Relaxed structures from a DFT study of Ru(EtCp)2 adsorbed on Ru(0001)

They can include metastable forms and reference structures, such as a clean host or a free molecule. Learned potentials proposed many of the starting structures, and made any amorphous part.

A slab (C14H18Ru101), relaxed in rev-vdW-DF2 with the first 50 atoms held:
133
Lattice="13.5531 0 0 -6.7765 11.7373 0 0 0 27.5" pbc="T T F"
Ru 0 1.565 6
Ru 2.711 1.565 6
Ru 5.421 1.565 6
Ru 8.132 1.565 6
Ru 10.842 1.565 6
Ru -1.355 3.912 6
Ru 1.355 3.912 6
Ru 4.066 3.912 6
Ru 6.777 3.912 6
Ru 9.487 3.912 6
Ru -2.711 6.26 6
Ru 0 6.26 6
Ru 2.711 6.26 6
Ru 5.421 6.26 6
Ru 8.132 6.26 6
Ru -4.066 8.607 6
Ru -1.355 8.607 6
Ru 1.355 8.607 6
Ru 4.066 8.607 6
Ru 6.776 8.607 6
Ru -5.421 10.955 6
Ru -2.711 10.955 6
Ru 0 10.955 6
Ru 2.711 10.955 6
Ru 5.421 10.955 6
Ru 1.355 0.782 8.138
Ru 4.066 0.782 8.138
Ru 6.777 0.782 8.138
Ru 9.487 0.782 8.138
Ru 12.198 0.782 8.138
Ru 0 3.13 8.138
Ru 2.711 3.13 8.138
Ru 5.421 3.13 8.138
Ru 8.132 3.13 8.138
Ru 10.843 3.13 8.138
Ru -1.355 5.477 8.138
Ru 1.355 5.477 8.138
Ru 4.066 5.477 8.138
Ru 6.777 5.477 8.138
Ru 9.487 5.477 8.138
Ru -2.711 7.825 8.138
Ru 0 7.825 8.138
Ru 2.711 7.825 8.138
Ru 5.421 7.825 8.138
Ru 8.132 7.825 8.138
Ru -4.066 10.172 8.138
Ru -1.355 10.172 8.138
Ru 1.355 10.172 8.138
Ru 4.066 10.172 8.138
Ru 6.777 10.172 8.138
Ru -0.004 1.563 10.274
Ru 2.71 1.565 10.269
Ru 5.422 1.561 10.283
Ru 8.133 1.568 10.277
Ru 10.845 1.563 10.275
Ru -1.357 3.913 10.272
Ru 1.355 3.913 10.273
Ru 4.059 3.909 10.269
Ru 6.774 3.911 10.275
Ru 9.485 3.912 10.274
Ru -2.71 6.258 10.28
Ru 0.001 6.259 10.278
Ru 2.704 6.265 10.281
Ru 5.421 6.268 10.272
Ru 8.136 6.261 10.28
Ru -4.068 8.607 10.277
Ru -1.354 8.607 10.273
Ru 1.357 8.608 10.279
Ru 4.066 8.606 10.274
Ru 6.775 8.607 10.27
Ru -5.422 10.955 10.273
Ru -2.711 10.956 10.277
Ru 0.002 10.956 10.28
Ru 2.709 10.956 10.273
Ru 5.421 10.959 10.275
Ru 1.359 0.783 12.341
Ru 4.051 0.757 12.335
Ru 6.788 0.756 12.342
Ru 9.492 0.781 12.343
Ru 12.197 0.783 12.344
Ru -0.001 3.129 12.341
Ru 2.662 3.111 12.327
Ru 8.171 3.114 12.334
Ru 10.842 3.131 12.344
Ru -1.354 5.473 12.344
Ru 1.345 5.477 12.343
Ru 9.52 5.482 12.336
Ru -2.71 7.824 12.341
Ru 0.001 7.825 12.343
Ru 2.706 7.835 12.344
Ru 8.145 7.848 12.336
Ru 5.416 7.875 12.332
Ru -4.069 10.173 12.343
Ru -1.356 10.171 12.341
Ru 1.361 10.172 12.344
Ru 4.066 10.171 12.342
Ru 6.778 10.17 12.342
Ru 5.408 3.104 12.36
Ru 4.051 5.491 12.365
Ru 6.799 5.486 12.357
C 5.25 4.76 14.282
H 4.299 5.393 14.329
C 5.261 3.338 14.711
C 6.565 5.313 14.697
H 7.041 1.04 14.824
H 4.38 2.698 14.779
H 6.816 6.374 14.75
C 6.548 3.04 15.314
C 7.333 4.237 15.287
H 2.194 4.672 15.489
H 8.359 4.335 15.636
C 6.97 1.671 15.745
H 9.123 1.965 15.821
H 0.889 5.837 15.77
H 3.042 6.988 16.18
H 6.165 1.213 16.343
C 1.703 5.285 16.263
C 8.307 1.617 16.473
Ru 5.528 4.609 16.486
H 8.541 0.586 16.77
C 2.688 6.25 16.921
H 1.248 4.601 16.995
H 8.296 2.244 17.38
C 3.877 5.591 17.558
H 2.162 6.837 17.697
H 5.364 7.275 17.668
H 3.229 3.457 17.876
C 5.123 6.234 17.878
C 3.994 4.222 17.986
C 5.994 5.279 18.499
C 5.292 4.028 18.563
H 7.002 5.469 18.856
H 5.674 3.099 18.98

A slab (C14H18Ru101), relaxed in rev-vdW-DF2 with the first 50 atoms held:
133
Lattice="13.5531 0 0 -6.7765 11.7373 0 0 0 27.5" pbc="T T F"
Ru 0 1.565 6
Ru 2.711 1.565 6
Ru 5.421 1.565 6
Ru 8.132 1.565 6
Ru 10.842 1.565 6
Ru -1.355 3.912 6
Ru 1.355 3.912 6
Ru 4.066 3.912 6
Ru 6.777 3.912 6
Ru 9.487 3.912 6
Ru -2.711 6.26 6
Ru 0 6.26 6
Ru 2.711 6.26 6
Ru 5.421 6.26 6
Ru 8.132 6.26 6
Ru -4.066 8.607 6
Ru -1.355 8.607 6
Ru 1.355 8.607 6
Ru 4.066 8.607 6
Ru 6.776 8.607 6
Ru -5.421 10.955 6
Ru -2.711 10.955 6
Ru 0 10.955 6
Ru 2.711 10.955 6
Ru 5.421 10.955 6
Ru 1.355 0.782 8.138
Ru 4.066 0.782 8.138
Ru 6.777 0.782 8.138
Ru 9.487 0.782 8.138
Ru 12.198 0.782 8.138
Ru 0 3.13 8.138
Ru 2.711 3.13 8.138
Ru 5.421 3.13 8.138
Ru 8.132 3.13 8.138
Ru 10.843 3.13 8.138
Ru -1.355 5.477 8.138
Ru 1.355 5.477 8.138
Ru 4.066 5.477 8.138
Ru 6.777 5.477 8.138
Ru 9.487 5.477 8.138
Ru -2.711 7.825 8.138
Ru 0 7.825 8.138
Ru 2.711 7.825 8.138
Ru 5.421 7.825 8.138
Ru 8.132 7.825 8.138
Ru -4.066 10.172 8.138
Ru -1.355 10.172 8.138
Ru 1.355 10.172 8.138
Ru 4.066 10.172 8.138
Ru 6.777 10.172 8.138
Ru -0.002 1.566 10.268
Ru 2.709 1.565 10.274
Ru 5.419 1.567 10.268
Ru 8.125 1.562 10.272
Ru 10.847 1.562 10.273
Ru -1.352 3.917 10.28
Ru 1.354 3.912 10.277
Ru 4.065 3.913 10.277
Ru 6.773 3.915 10.284
Ru 9.483 3.912 10.273
Ru -2.714 6.26 10.275
Ru -0.002 6.261 10.28
Ru 2.71 6.263 10.272
Ru 5.421 6.262 10.28
Ru 8.135 6.261 10.279
Ru -4.067 8.611 10.274
Ru -1.356 8.607 10.272
Ru 1.355 8.611 10.277
Ru 4.066 8.611 10.278
Ru 6.776 8.607 10.272
Ru -5.419 10.954 10.275
Ru -2.715 10.954 10.274
Ru -0.001 10.957 10.274
Ru 2.71 10.951 10.285
Ru 5.42 10.958 10.274
Ru 1.352 0.786 12.343
Ru 4.067 0.784 12.342
Ru 6.737 0.753 12.328
Ru 12.237 0.755 12.332
Ru 0.027 3.131 12.336
Ru 2.709 3.126 12.344
Ru 5.389 3.13 12.335
Ru -1.332 5.505 12.335
Ru 1.355 5.477 12.341
Ru 4.062 5.478 12.34
Ru 6.755 5.501 12.341
Ru 9.492 5.515 12.336
Ru -2.711 7.827 12.342
Ru -0.003 7.827 12.342
Ru 2.712 7.826 12.342
Ru 5.424 7.829 12.343
Ru 8.135 7.834 12.342
Ru -4.067 10.173 12.344
Ru -1.356 10.171 12.341
Ru 1.348 10.167 12.344
Ru 4.072 10.166 12.344
Ru 6.774 10.173 12.342
Ru 9.49 0.754 12.362
Ru 8.099 3.127 12.363
Ru 10.86 3.144 12.352
C 9.448 2.209 14.347
H 9.532 1.085 14.391
H 11.625 2.814 14.74
C 8.218 2.931 14.728
C 10.576 3.111 14.677
H 7.055 5.616 14.721
H 7.234 2.474 14.837
C 8.585 4.24 15.246
C 10.015 4.35 15.183
H -2.954 5.224 15.463
C 7.599 5.29 15.646
H 8.892 7.038 15.608
H 6.821 4.835 16.281
C 8.21 6.521 16.302
Ru 9.491 2.709 16.53
H 7.425 7.236 16.584
H -1.082 4.214 16.918
H 8.776 6.253 17.208
H 2.61 11.67 17.49
C 9.494 0.955 17.845
H 11.714 1.275 17.771
C 10.726 1.668 17.998
C -0.853 4.069 17.983
H -0.301 3.123 18.081
H 7.365 1.592 18.21
C 8.425 1.834 18.221
H -0.181 4.878 18.298
C 10.437 2.997 18.469
C 9.005 3.087 18.605
H -2.631 5.047 18.749
C -2.129 4.069 18.826
H 8.459 3.966 18.944
H -1.862 3.948 19.892

A slab (C14H18Ru101), relaxed in rev-vdW-DF2 with the first 50 atoms held:
133
Lattice="13.5531 0 0 -6.7765 11.7373 0 0 0 27.5" pbc="T T F"
Ru 0 1.565 6
Ru 2.711 1.565 6
Ru 5.421 1.565 6
Ru 8.132 1.565 6
Ru 10.842 1.565 6
Ru -1.355 3.912 6
Ru 1.355 3.912 6
Ru 4.066 3.912 6
Ru 6.777 3.912 6
Ru 9.487 3.912 6
Ru -2.711 6.26 6
Ru 0 6.26 6
Ru 2.711 6.26 6
Ru 5.421 6.26 6
Ru 8.132 6.26 6
Ru -4.066 8.607 6
Ru -1.355 8.607 6
Ru 1.355 8.607 6
Ru 4.066 8.607 6
Ru 6.776 8.607 6
Ru -5.421 10.955 6
Ru -2.711 10.955 6
Ru 0 10.955 6
Ru 2.711 10.955 6
Ru 5.421 10.955 6
Ru 1.355 0.782 8.138
Ru 4.066 0.782 8.138
Ru 6.777 0.782 8.138
Ru 9.487 0.782 8.138
Ru 12.198 0.782 8.138
Ru 0 3.13 8.138
Ru 2.711 3.13 8.138
Ru 5.421 3.13 8.138
Ru 8.132 3.13 8.138
Ru 10.843 3.13 8.138
Ru -1.355 5.477 8.138
Ru 1.355 5.477 8.138
Ru 4.066 5.477 8.138
Ru 6.777 5.477 8.138
Ru 9.487 5.477 8.138
Ru -2.711 7.825 8.138
Ru 0 7.825 8.138
Ru 2.711 7.825 8.138
Ru 5.421 7.825 8.138
Ru 8.132 7.825 8.138
Ru -4.066 10.172 8.138
Ru -1.355 10.172 8.138
Ru 1.355 10.172 8.138
Ru 4.066 10.172 8.138
Ru 6.777 10.172 8.138
Ru -0.001 1.569 10.279
Ru 2.71 1.569 10.277
Ru 5.421 1.565 10.272
Ru 8.131 1.569 10.274
Ru 10.842 1.565 10.272
Ru -1.355 3.916 10.274
Ru 1.355 3.908 10.283
Ru 4.065 3.914 10.274
Ru 6.779 3.911 10.275
Ru 9.483 3.912 10.274
Ru -2.711 6.261 10.269
Ru -0.007 6.257 10.272
Ru 2.715 6.257 10.271
Ru 5.421 6.262 10.268
Ru 8.132 6.26 10.273
Ru -4.067 8.607 10.277
Ru -1.36 8.612 10.28
Ru 1.358 8.608 10.274
Ru 4.068 8.611 10.283
Ru 6.776 8.607 10.277
Ru -5.423 10.957 10.272
Ru -2.711 10.957 10.279
Ru 0.001 10.956 10.274
Ru 2.706 10.956 10.278
Ru 5.419 10.956 10.28
Ru 1.355 0.784 12.342
Ru 4.07 0.785 12.343
Ru 6.778 0.783 12.343
Ru 9.485 0.791 12.342
Ru 12.196 0.787 12.342
Ru -0.005 3.123 12.343
Ru 2.717 3.124 12.344
Ru 5.422 3.129 12.342
Ru 8.132 3.131 12.344
Ru 10.844 3.13 12.34
Ru 4.107 5.445 12.327
Ru -1.396 5.453 12.333
Ru 6.774 5.481 12.341
Ru 9.49 5.479 12.344
Ru -2.738 7.827 12.336
Ru 5.452 7.825 12.335
Ru 8.134 7.821 12.344
Ru -4.066 10.172 12.34
Ru -1.379 10.199 12.335
Ru 1.349 10.213 12.335
Ru 4.084 10.197 12.341
Ru 6.78 10.172 12.341
Ru 1.353 5.453 12.363
Ru -0.017 7.841 12.355
Ru 2.742 7.824 12.361
C 1.401 6.894 14.314
H 1.324 5.762 14.36
H -0.777 7.488 14.743
C 2.633 7.611 14.714
C 0.273 7.783 14.683
H 3.619 7.154 14.806
H 3.78 10.287 14.763
C 0.834 9.002 15.237
C 2.264 8.899 15.277
H -0.904 5.053 15.448
H 0.247 9.861 15.553
C 3.252 9.944 15.689
H 1.952 11.688 15.704
H -2.195 4.12 16.222
H 4.038 9.479 16.306
C -1.188 4.533 16.377
C 2.646 11.16 16.378
H -0.498 3.687 16.506
Ru 1.375 7.302 16.508
H 10.21 0.134 16.662
H 1.648 4.49 17.291
H 2.095 10.873 17.288
H -1.896 6.294 17.426
C -1.167 5.481 17.577
C 1.461 5.476 17.711
C 0.172 6.088 17.88
H 3.541 6.216 18.156
C 2.468 6.393 18.162
C 0.397 7.395 18.439
H -1.504 4.936 18.478
C 1.81 7.583 18.614
H -0.38 8.114 18.688
H 2.295 8.468 19.018

A slab (C14H18Ru101), relaxed in rev-vdW-DF2 with the first 50 atoms held:
133
Lattice="13.5531 0 0 -6.7765 11.7373 0 0 0 27.5" pbc="T T F"
Ru 0 1.565 6
Ru 2.711 1.565 6
Ru 5.421 1.565 6
Ru 8.132 1.565 6
Ru 10.842 1.565 6
Ru -1.355 3.912 6
Ru 1.355 3.912 6
Ru 4.066 3.912 6
Ru 6.777 3.912 6
Ru 9.487 3.912 6
Ru -2.711 6.26 6
Ru 0 6.26 6
Ru 2.711 6.26 6
Ru 5.421 6.26 6
Ru 8.132 6.26 6
Ru -4.066 8.607 6
Ru -1.355 8.607 6
Ru 1.355 8.607 6
Ru 4.066 8.607 6
Ru 6.776 8.607 6
Ru -5.421 10.955 6
Ru -2.711 10.955 6
Ru 0 10.955 6
Ru 2.711 10.955 6
Ru 5.421 10.955 6
Ru 1.355 0.782 8.138
Ru 4.066 0.782 8.138
Ru 6.777 0.782 8.138
Ru 9.487 0.782 8.138
Ru 12.198 0.782 8.138
Ru 0 3.13 8.138
Ru 2.711 3.13 8.138
Ru 5.421 3.13 8.138
Ru 8.132 3.13 8.138
Ru 10.843 3.13 8.138
Ru -1.355 5.477 8.138
Ru 1.355 5.477 8.138
Ru 4.066 5.477 8.138
Ru 6.777 5.477 8.138
Ru 9.487 5.477 8.138
Ru -2.711 7.825 8.138
Ru 0 7.825 8.138
Ru 2.711 7.825 8.138
Ru 5.421 7.825 8.138
Ru 8.132 7.825 8.138
Ru -4.066 10.172 8.138
Ru -1.355 10.172 8.138
Ru 1.355 10.172 8.138
Ru 4.066 10.172 8.138
Ru 6.777 10.172 8.138
Ru 0 1.567 10.277
Ru 2.712 1.566 10.28
Ru 5.42 1.566 10.273
Ru 8.131 1.57 10.274
Ru 10.842 1.565 10.273
Ru -1.356 3.914 10.27
Ru 1.357 3.908 10.281
Ru 4.065 3.914 10.274
Ru 6.779 3.911 10.275
Ru 9.483 3.91 10.275
Ru -2.709 6.261 10.273
Ru -0.007 6.255 10.27
Ru 2.711 6.262 10.277
Ru 5.419 6.258 10.277
Ru 8.13 6.261 10.273
Ru -4.066 8.606 10.279
Ru -1.365 8.613 10.276
Ru 1.355 8.616 10.267
Ru 4.071 8.608 10.282
Ru 6.777 8.605 10.28
Ru -5.421 10.954 10.273
Ru -2.709 10.955 10.278
Ru -0.001 10.954 10.273
Ru 2.71 10.955 10.27
Ru 5.42 10.954 10.278
Ru 1.356 0.782 12.341
Ru 4.071 0.782 12.344
Ru 6.777 0.782 12.342
Ru 9.489 0.779 12.341
Ru 12.195 0.785 12.343
Ru -0.013 3.107 12.336
Ru 2.723 3.103 12.338
Ru 5.42 3.131 12.344
Ru 8.131 3.13 12.344
Ru 10.846 3.13 12.342
Ru -1.403 5.456 12.331
Ru 4.102 5.452 12.334
Ru 6.778 5.476 12.344
Ru 9.489 5.478 12.342
Ru -2.722 7.825 12.342
Ru 5.448 7.827 12.342
Ru 8.134 7.82 12.345
Ru -4.066 10.172 12.344
Ru -1.361 10.183 12.342
Ru 1.345 10.225 12.327
Ru 4.082 10.196 12.335
Ru 6.777 10.172 12.341
Ru 1.359 5.454 12.36
Ru -0.015 7.83 12.364
Ru 2.728 7.845 12.36
C 1.185 7.168 14.232
H 0.158 7.699 14.284
H 0.522 5.025 14.745
C 1.325 5.764 14.71
C 2.411 7.867 14.707
H 2.538 8.95 14.747
H 5.276 7.384 14.972
C 2.6 5.646 15.382
C 3.262 6.914 15.394
H 2.995 4.719 15.789
H -2.048 7.682 15.844
H -1.3 9.279 15.802
C 4.643 7.226 15.876
H 5.392 5.205 16.174
Ru 1.315 7.095 16.441
H 4.633 8.198 16.397
C -1.656 8.49 16.487
C 5.275 6.141 16.74
H -3.609 9.413 16.729
H 6.275 6.451 17.074
C -0.503 7.971 17.292
C -2.788 9.044 17.361
H 0.83 9.771 17.499
H -1.029 5.809 17.619
H 4.664 5.932 17.632
C 0.646 8.722 17.723
C -0.335 6.631 17.787
H -3.189 8.268 18.029
H -2.433 9.878 17.985
C 0.901 6.556 18.508
C 1.512 7.856 18.469
H 2.456 8.134 18.929
H 1.302 5.674 19.001
